Relaxed structures from a DFT study of Rh on Ti's site at the I2 stacking fault on (0001) in Ti (P63/mmc)

They can include metastable forms and reference structures, such as a clean host or a free molecule. Learned potentials proposed many of the starting structures, and made any amorphous part.

A guest at one site (RhTi119, net moment 0.2 μB), relaxed in r2SCAN:
120
Lattice="8.8077 -5.0851 0 0 10.1703 0 -1.468 -0.8475 23.2781" pbc="T T T"
Ti 5.883 -3.397 2.281
Ti 1.476 -0.853 2.281
Ti 7.327 -0.855 2.296
Ti 4.403 -0.833 2.296
Ti 0 1.705 2.281
Ti 2.924 1.688 2.281
Ti 5.884 1.688 2.295
Ti 1.48 4.23 2.296
Ti 7.331 4.233 2.282
Ti 4.404 4.252 2.295
Ti 0 6.793 2.281
Ti 2.923 6.773 2.296
Ti 4.402 -2.543 4.588
Ti 7.348 -2.546 4.613
Ti -0.001 -0.001 4.631
Ti 2.927 -0.006 4.614
Ti 5.871 -0.001 4.631
Ti 1.458 2.538 4.614
Ti 4.403 2.542 4.587
Ti 7.337 2.552 4.613
Ti -0.001 5.084 4.588
Ti 2.935 5.085 4.631
Ti 5.879 5.078 4.613
Ti 1.468 7.636 4.613
Ti 5.826 -3.365 6.906
Ti 1.415 -0.82 6.94
Ti -0.003 1.636 6.94
Ti 2.977 1.719 6.907
Ti 7.389 4.266 6.942
Ti -0.002 6.728 6.906
Ti 4.385 -0.866 6.952
Ti 7.361 -0.853 6.951
Ti 5.862 1.717 6.95
Ti 1.443 4.23 6.952
Ti 4.418 4.218 6.95
Ti 2.942 6.801 6.951
Ti 7.335 -2.526 9.243
Ti 2.942 -0.008 9.248
Ti 7.325 2.534 9.243
Ti 1.464 2.552 9.248
Ti 5.857 5.077 9.243
Ti 1.48 7.615 9.243
Ti 4.41 -2.549 9.293
Rh 0 0 9.251
Ti 5.868 -0.001 9.265
Ti 4.391 2.535 9.292
Ti -0.002 5.094 9.293
Ti 2.933 5.083 9.265
Ti 7.355 -4.244 11.559
Ti 2.995 -1.728 11.644
Ti 5.925 -1.71 11.6
Ti 1.466 0.847 11.577
Ti 4.365 0.813 11.6
Ti 7.331 0.901 11.598
Ti 2.887 3.374 11.6
Ti 5.817 3.358 11.644
Ti 0.001 3.457 11.644
Ti 4.446 5.899 11.598
Ti 1.482 5.986 11.6
Ti 0.002 8.492 11.559
Ti 5.895 -3.403 13.916
Ti 1.463 -0.845 13.883
Ti 0 1.689 13.883
Ti 2.919 1.685 13.922
Ti 7.35 4.243 13.881
Ti 0.001 6.807 13.916
Ti 4.414 -0.851 13.958
Ti 7.342 -0.834 13.96
Ti 5.864 1.689 13.958
Ti 1.47 4.248 13.958
Ti 4.395 4.234 13.958
Ti 2.949 6.776 13.96
Ti 7.345 -4.236 16.268
Ti 2.927 -1.685 16.28
Ti 5.867 -1.699 16.273
Ti 1.462 0.844 16.268
Ti 4.408 0.85 16.275
Ti 7.345 0.851 16.274
Ti 0.004 3.377 16.28
Ti 2.94 3.392 16.275
Ti 5.881 3.395 16.279
Ti 1.462 5.931 16.273
Ti 4.409 5.935 16.274
Ti 0.004 8.479 16.268
Ti 5.874 -3.39 18.589
Ti 1.467 -0.845 18.588
Ti 4.405 -0.849 18.596
Ti 7.34 -0.849 18.587
Ti 0.001 1.693 18.588
Ti 2.933 1.693 18.582
Ti 5.872 1.697 18.595
Ti 1.467 4.239 18.596
Ti 4.406 4.237 18.595
Ti 7.342 4.239 18.58
Ti 0.001 6.782 18.589
Ti 2.935 6.781 18.587
Ti 7.34 -4.244 20.916
Ti 2.936 -1.701 20.921
Ti 5.878 -1.691 20.92
Ti 7.34 0.84 20.916
Ti 1.474 0.851 20.916
Ti 4.398 0.851 20.919
Ti -0.005 3.393 20.921
Ti 2.936 3.383 20.919
Ti 5.879 3.394 20.92
Ti 1.474 5.936 20.92
Ti 4.397 5.937 20.916
Ti -0.006 8.478 20.916
Ti 5.871 -3.39 23.234
Ti 1.469 -0.847 23.235
Ti 4.404 -0.848 23.241
Ti 7.34 -0.849 23.248
Ti 0.001 1.695 23.235
Ti 2.937 1.696 23.248
Ti 5.872 1.694 23.234
Ti 1.468 4.238 23.241
Ti 4.403 4.238 23.234
Ti 0 6.779 23.234
Ti 2.934 6.781 23.248
Ti 7.34 4.238 23.251

A guest at one site (RhTi119), relaxed in r2SCAN:
120
Lattice="8.8077 -5.0851 0 0 10.1703 0 -1.468 -0.8475 23.2781" pbc="T T T"
Ti 5.873 -3.39 2.304
Ti 1.487 -0.841 2.301
Ti 4.386 -0.84 2.301
Ti 7.337 -0.846 2.268
Ti 0.015 1.708 2.301
Ti 5.858 1.707 2.3
Ti 1.465 4.218 2.301
Ti 4.408 4.22 2.3
Ti 7.341 4.239 2.268
Ti 0 6.781 2.304
Ti 2.936 6.777 2.268
Ti 2.935 1.695 2.357
Ti 4.396 -2.537 4.601
Ti 7.348 -2.539 4.603
Ti -0.048 -0.028 4.575
Ti 5.917 -0.027 4.576
Ti 7.329 2.545 4.603
Ti 0.001 5.076 4.601
Ti 2.935 5.138 4.576
Ti 5.868 5.075 4.603
Ti 1.475 7.634 4.603
Ti 2.935 0.053 4.687
Ti 1.513 2.516 4.687
Ti 4.359 2.517 4.682
Ti 5.869 -3.392 6.925
Ti 7.398 -0.882 6.938
Ti 1.387 -0.824 6.907
Ti 4.482 -0.828 6.907
Ti -0.021 1.613 6.907
Ti 5.885 1.614 6.908
Ti 7.278 4.202 6.938
Ti 1.524 4.296 6.907
Ti 4.34 4.289 6.908
Ti -0.003 6.779 6.925
Ti 2.935 6.848 6.938
Rh 2.932 1.693 7.104
Ti 2.935 -0.004 9.173
Ti 1.464 2.544 9.173
Ti 4.411 2.547 9.182
Ti 7.362 -2.574 9.257
Ti 4.418 -2.508 9.259
Ti -0.054 -0.031 9.268
Ti 5.924 -0.033 9.269
Ti 7.313 2.511 9.257
Ti 0.037 5.08 9.259
Ti 2.934 5.147 9.269
Ti 5.831 5.078 9.257
Ti 1.452 7.663 9.257
Ti 1.477 0.853 11.535
Ti 4.397 0.851 11.536
Ti 2.936 3.383 11.536
Ti 7.331 -4.239 11.623
Ti 2.936 -1.674 11.569
Ti 5.879 -1.702 11.626
Ti 7.35 0.846 11.624
Ti 0.019 3.38 11.569
Ti 5.854 3.38 11.573
Ti 1.466 5.943 11.626
Ti 4.408 5.942 11.624
Ti -0.006 8.468 11.623
Ti 7.358 -0.854 13.947
Ti 1.47 -0.839 13.93
Ti 4.402 -0.836 13.93
Ti 0.008 1.692 13.93
Ti 2.939 1.697 13.913
Ti 5.864 1.688 13.932
Ti 1.477 4.23 13.93
Ti 4.394 4.234 13.932
Ti 7.328 4.231 13.947
Ti 2.94 6.799 13.947
Ti 5.873 -3.392 13.961
Ti -0.001 6.783 13.961
Ti 7.345 -4.236 16.279
Ti 2.937 -1.693 16.271
Ti 5.87 -1.691 16.275
Ti 7.336 0.848 16.281
Ti 1.472 0.85 16.264
Ti 4.401 0.85 16.268
Ti 0.002 3.389 16.271
Ti 2.937 3.386 16.268
Ti 5.871 3.39 16.266
Ti 1.471 5.929 16.275
Ti 4.403 5.929 16.281
Ti 0.004 8.479 16.279
Ti 5.873 -3.386 18.598
Ti 7.338 -0.85 18.596
Ti 1.469 -0.841 18.593
Ti 4.408 -0.848 18.59
Ti 0.006 1.692 18.593
Ti 2.933 1.693 18.593
Ti 5.871 1.698 18.593
Ti 1.47 4.241 18.59
Ti 4.406 4.235 18.593
Ti 7.336 4.235 18.592
Ti 0.004 6.779 18.598
Ti 2.933 6.78 18.596
Ti 7.343 -4.236 20.92
Ti 2.934 -1.693 20.919
Ti 5.87 -1.694 20.926
Ti 1.469 0.848 20.933
Ti 4.402 0.849 20.919
Ti 7.34 0.848 20.925
Ti 0.001 3.388 20.919
Ti 2.936 3.387 20.919
Ti 5.874 3.391 20.924
Ti 1.469 5.931 20.926
Ti 4.404 5.933 20.925
Ti 0.003 8.477 20.92
Ti 2.944 -3.381 23.246
Ti 5.876 -3.402 23.246
Ti -1.459 -0.843 23.24
Ti 4.395 -0.842 23.238
Ti 5.868 1.684 23.244
Ti -1.456 4.24 23.246
Ti 1.468 4.228 23.238
Ti 4.392 4.24 23.244
Ti -0.008 6.79 23.246
Ti 1.468 -0.846 23.254
Ti 0.001 1.695 23.254
Ti 2.935 1.695 23.255

A guest at one site (RhTi119), relaxed in r2SCAN:
120
Lattice="8.8077 -5.0851 0 0 10.1703 0 -1.468 -0.8475 23.2781" pbc="T T T"
Ti 0 0 0.04
Ti 5.831 -3.367 2.263
Ti 7.337 -0.866 2.292
Ti 1.433 -0.828 2.339
Ti 4.39 -0.836 2.292
Ti -0.001 1.655 2.339
Ti 2.977 1.719 2.264
Ti 5.89 1.702 2.292
Ti 1.471 4.22 2.292
Ti 4.419 4.25 2.292
Ti 7.374 4.258 2.338
Ti 0 6.733 2.263
Ti 2.918 6.787 2.292
Ti 7.27 -2.573 4.596
Ti 4.352 -2.514 4.592
Rh 0 0 4.607
Ti 5.872 0 4.598
Ti 2.942 0.074 4.597
Ti 1.536 2.511 4.597
Ti 7.402 2.501 4.597
Ti 4.455 2.572 4.592
Ti -0.001 5.026 4.592
Ti 2.936 5.085 4.598
Ti 5.867 5.16 4.597
Ti 1.407 7.583 4.596
Ti 5.826 -3.366 6.936
Ti 7.343 -0.86 6.913
Ti 1.43 -0.827 6.861
Ti 4.391 -0.847 6.913
Ti -0.001 1.652 6.861
Ti 2.979 1.72 6.935
Ti 5.879 1.704 6.913
Ti 1.462 4.226 6.913
Ti 4.415 4.239 6.913
Ti 7.373 4.257 6.866
Ti -0.002 6.729 6.936
Ti 2.927 6.789 6.913
Ti 7.354 -2.547 9.249
Ti -0.001 0 9.174
Ti 2.925 -0.012 9.249
Ti 5.87 -0.001 9.235
Ti 1.452 2.539 9.249
Ti 2.934 5.085 9.235
Ti 1.471 7.642 9.249
Ti 4.404 -2.545 9.269
Ti 4.4 2.541 9.268
Ti 7.334 2.556 9.25
Ti -0.002 5.086 9.269
Ti 5.881 5.073 9.25
Ti 7.341 -4.238 11.593
Ti 2.937 -1.694 11.609
Ti 5.877 -1.692 11.602
Ti 1.469 0.848 11.591
Ti 4.405 0.844 11.603
Ti 7.337 0.85 11.602
Ti 0.001 3.39 11.609
Ti 2.933 3.393 11.603
Ti 5.872 3.39 11.61
Ti 1.473 5.936 11.602
Ti 4.405 5.929 11.602
Ti 0 8.476 11.593
Ti 5.876 -3.391 13.941
Ti 1.467 -0.845 13.94
Ti 4.406 -0.848 13.948
Ti 7.34 -0.846 13.946
Ti 0.001 1.694 13.94
Ti 2.934 1.694 13.94
Ti 5.871 1.695 13.946
Ti 1.468 4.24 13.948
Ti 4.403 4.237 13.946
Ti 7.342 4.239 13.94
Ti 0.001 6.784 13.941
Ti 2.938 6.78 13.946
Ti 7.341 -4.238 16.281
Ti 2.935 -1.694 16.282
Ti 5.872 -1.695 16.282
Ti 1.469 0.848 16.278
Ti 4.403 0.848 16.282
Ti 7.341 0.848 16.278
Ti 0 3.389 16.282
Ti 2.936 3.389 16.282
Ti 5.874 3.391 16.283
Ti 1.468 5.933 16.282
Ti 4.405 5.933 16.278
Ti 0 8.476 16.281
Ti 5.873 -3.391 18.598
Ti 1.467 -0.848 18.598
Ti 4.404 -0.847 18.604
Ti 7.34 -0.847 18.598
Ti 0 1.694 18.598
Ti 2.936 1.695 18.598
Ti 5.872 1.696 18.598
Ti 1.468 4.238 18.604
Ti 4.404 4.237 18.598
Ti 7.34 4.238 18.607
Ti 0 6.781 18.598
Ti 2.936 6.781 18.598
Ti 7.34 -4.242 20.93
Ti 2.934 -1.691 20.93
Ti 5.87 -1.699 20.93
Ti 1.467 0.847 20.922
Ti 4.408 0.848 20.93
Ti 7.34 0.849 20.921
Ti 0.002 3.386 20.93
Ti 2.938 3.394 20.93
Ti 5.876 3.393 20.93
Ti 1.463 5.933 20.93
Ti 4.405 5.932 20.921
Ti -0.004 8.477 20.93
Ti 5.886 -3.396 23.249
Ti 1.456 -0.857 23.25
Ti 7.34 -0.847 23.236
Ti -0.014 1.689 23.25
Ti 2.936 1.695 23.236
Ti 5.87 1.711 23.249
Ti 4.417 4.228 23.249
Ti 0.002 6.796 23.249
Ti 2.937 6.78 23.236
Ti 4.404 -0.847 23.26
Ti 1.468 4.238 23.26

A guest at one site (RhTi119), relaxed in r2SCAN:
120
Lattice="8.8077 -5.0851 0 0 10.1703 0 -1.468 -0.8475 23.2781" pbc="T T T"
Ti 2.936 0.042 0.015
Ti 1.504 2.521 0.015
Ti 4.369 2.523 0.012
Ti 5.871 -3.39 2.281
Ti 7.389 -0.876 2.279
Ti 1.401 -0.813 2.28
Ti 4.469 -0.814 2.279
Ti -0.003 1.62 2.28
Ti 5.872 1.62 2.279
Rh 2.936 1.695 2.281
Ti 7.289 4.208 2.279
Ti 1.53 4.278 2.279
Ti 4.339 4.275 2.279
Ti 0 6.78 2.281
Ti 2.936 6.837 2.279
Ti 2.935 0.039 4.537
Ti 1.501 2.522 4.537
Ti 4.37 2.523 4.54
Ti 7.354 -2.553 4.582
Ti 4.404 -2.525 4.584
Ti -0.044 -0.025 4.608
Ti 5.913 -0.025 4.608
Ti 7.324 2.531 4.583
Ti 0.015 5.077 4.584
Ti 2.935 5.133 4.608
Ti 5.854 5.077 4.583
Ti 1.466 7.645 4.582
Ti 2.934 1.694 6.841
Ti 5.871 -3.391 6.902
Ti 1.481 -0.843 6.91
Ti 4.388 -0.842 6.911
Ti 7.337 -0.848 6.923
Ti 0.011 1.704 6.91
Ti 5.86 1.703 6.911
Ti 1.465 4.221 6.911
Ti 4.405 4.223 6.911
Ti 7.338 4.236 6.922
Ti -0.001 6.78 6.902
Ti 2.935 6.778 6.923
Ti 4.405 -2.543 9.252
Ti 7.339 -2.545 9.252
Ti -0.002 -0.001 9.259
Ti 2.935 -0.001 9.255
Ti 5.873 -0.001 9.26
Ti 1.467 2.542 9.255
Ti 4.404 2.543 9.255
Ti 7.339 2.539 9.252
Ti 0.001 5.086 9.252
Ti 2.935 5.086 9.26
Ti 5.869 5.087 9.252
Ti 1.465 7.628 9.252
Ti 7.341 -4.237 11.606
Ti 2.936 -1.693 11.605
Ti 5.872 -1.695 11.605
Ti 1.469 0.848 11.604
Ti 4.405 0.849 11.605
Ti 7.34 0.848 11.609
Ti 0.002 3.389 11.605
Ti 2.937 3.39 11.605
Ti 5.87 3.389 11.604
Ti 1.468 5.932 11.605
Ti 4.405 5.933 11.609
Ti 0.001 8.476 11.606
Ti 1.469 -0.846 13.949
Ti 4.406 -0.848 13.946
Ti 0.002 1.695 13.949
Ti 2.936 1.695 13.948
Ti 5.873 1.697 13.95
Ti 1.468 4.239 13.946
Ti 4.406 4.238 13.95
Ti 7.34 4.238 13.947
Ti 5.873 -3.389 13.951
Ti 7.34 -0.848 13.95
Ti 0.002 6.78 13.951
Ti 2.936 6.78 13.95
Ti 7.341 -4.237 16.284
Ti 2.936 -1.695 16.284
Ti 5.873 -1.694 16.285
Ti 1.469 0.848 16.294
Ti 4.404 0.849 16.284
Ti 7.341 0.847 16.29
Ti 0 3.39 16.284
Ti 2.937 3.39 16.284
Ti 5.874 3.391 16.286
Ti 1.469 5.933 16.285
Ti 4.404 5.934 16.29
Ti 0.001 8.477 16.284
Ti 5.874 -3.394 18.606
Ti 1.468 -0.844 18.605
Ti 4.402 -0.846 18.597
Ti 7.345 -0.847 18.607
Ti 0.003 1.694 18.605
Ti 2.934 1.694 18.605
Ti 5.871 1.691 18.606
Ti 1.468 4.235 18.597
Ti 4.4 4.239 18.606
Ti 7.342 4.239 18.599
Ti -0.002 6.785 18.606
Ti 2.939 6.784 18.607
Ti 7.352 -4.227 20.933
Ti 2.922 -1.689 20.933
Ti 5.872 -1.695 20.919
Ti 7.341 0.848 20.945
Ti 4.393 0.857 20.932
Ti -0.002 3.374 20.933
Ti 2.939 3.376 20.932
Ti 5.872 3.39 20.919
Ti 1.468 5.932 20.919
Ti 4.405 5.933 20.945
Ti 0.015 8.481 20.933
Ti 1.468 0.847 20.997
Ti 2.938 -3.371 23.247
Ti 5.888 -3.401 23.248
Ti 4.445 -0.871 23.219
Ti 5.856 1.683 23.247
Ti -1.45 4.23 23.247
Ti 4.386 4.23 23.247
Ti 7.298 4.213 23.219
Ti 1.468 4.285 23.219
Ti -0.001 6.8 23.248

A guest at one site (RhTi119), relaxed in r2SCAN:
120
Lattice="8.8077 -5.0851 0 0 10.1703 0 -1.468 -0.8475 23.2781" pbc="T T T"
Rh 0.001 0.001 0.034
Ti 1.436 -0.829 2.233
Ti 0 1.658 2.233
Ti 7.372 4.256 2.235
Ti 5.83 -3.366 2.292
Ti 7.338 -0.866 2.265
Ti 4.389 -0.837 2.264
Ti 2.978 1.719 2.292
Ti 5.889 1.703 2.264
Ti 1.47 4.22 2.264
Ti 4.419 4.249 2.264
Ti 0 6.732 2.292
Ti 2.919 6.788 2.265
Ti 0 0 4.519
Ti 4.402 -2.542 4.591
Ti 7.35 -2.548 4.579
Ti 2.926 -0.008 4.578
Ti 5.871 -0.001 4.567
Ti 1.456 2.538 4.578
Ti 4.404 2.543 4.591
Ti 7.337 2.553 4.579
Ti -0.001 5.083 4.591
Ti 2.935 5.085 4.567
Ti 5.88 5.078 4.579
Ti 1.469 7.639 4.579
Ti 5.873 -3.391 6.921
Ti 7.336 -0.851 6.914
Ti 1.468 -0.848 6.918
Ti 4.401 -0.843 6.914
Ti -0.001 1.696 6.918
Ti 2.933 1.693 6.921
Ti 5.875 1.694 6.914
Ti 1.47 4.233 6.914
Ti 4.404 4.241 6.914
Ti 7.338 4.237 6.918
Ti 0 6.782 6.921
Ti 2.931 6.778 6.914
Ti -0.002 -0.001 9.245
Ti 4.403 -2.543 9.259
Ti 7.339 -2.543 9.261
Ti 2.935 0 9.261
Ti 5.87 -0.001 9.255
Ti 1.467 2.542 9.261
Ti 4.402 2.541 9.259
Ti 7.339 2.542 9.259
Ti -0.001 5.085 9.259
Ti 2.934 5.085 9.255
Ti 5.871 5.084 9.259
Ti 1.467 7.627 9.261
Ti 7.341 -4.239 11.611
Ti 2.938 -1.696 11.614
Ti 5.872 -1.693 11.612
Ti 1.468 0.847 11.608
Ti 4.404 0.848 11.612
Ti 7.34 0.847 11.607
Ti 0.001 3.392 11.614
Ti 2.937 3.39 11.612
Ti 5.873 3.391 11.613
Ti 1.469 5.932 11.612
Ti 4.404 5.934 11.607
Ti -0.001 8.477 11.611
Ti 5.874 -3.391 13.951
Ti 1.467 -0.847 13.952
Ti 4.405 -0.847 13.958
Ti 7.34 -0.846 13.952
Ti 0 1.694 13.952
Ti 2.935 1.694 13.952
Ti 5.873 1.696 13.952
Ti 1.469 4.238 13.958
Ti 4.406 4.238 13.952
Ti 7.34 4.238 13.959
Ti 0 6.782 13.951
Ti 2.938 6.78 13.952
Ti 7.34 -4.243 16.295
Ti 2.934 -1.691 16.292
Ti 5.87 -1.699 16.292
Ti 1.467 0.847 16.285
Ti 4.409 0.848 16.292
Ti 7.34 0.85 16.283
Ti 0.003 3.386 16.292
Ti 2.939 3.395 16.292
Ti 5.877 3.393 16.294
Ti 1.463 5.933 16.292
Ti 4.406 5.932 16.283
Ti -0.005 8.478 16.295
Ti 5.888 -3.397 18.608
Ti 1.455 -0.858 18.608
Ti 4.404 -0.847 18.619
Ti 7.34 -0.846 18.593
Ti -0.015 1.689 18.608
Ti 2.936 1.695 18.593
Ti 5.87 1.712 18.607
Ti 1.468 4.238 18.619
Ti 4.417 4.228 18.607
Ti 0.002 6.797 18.608
Ti 2.937 6.78 18.593
Ti 7.341 4.238 18.677
Ti 2.92 -1.685 20.928
Ti 5.871 -1.715 20.927
Ti 7.34 0.801 20.9
Ti 1.509 0.871 20.9
Ti 4.421 0.857 20.928
Ti 0.001 3.371 20.928
Ti 2.953 3.401 20.928
Ti 1.451 5.942 20.927
Ti 4.363 5.956 20.9
Ti 7.339 -4.281 20.982
Ti 5.908 3.411 20.979
Ti -0.038 8.497 20.982
Ti 5.808 -3.425 23.231
Ti 7.339 -0.902 23.232
Ti 1.469 -0.774 23.231
Ti 4.405 -0.847 23.231
Ti 0.064 1.66 23.231
Ti 2.984 1.723 23.232
Ti 5.936 1.66 23.231
Ti 1.469 4.238 23.231
Ti 4.405 4.311 23.231
Ti -0.062 6.742 23.231
Ti 2.888 6.807 23.232
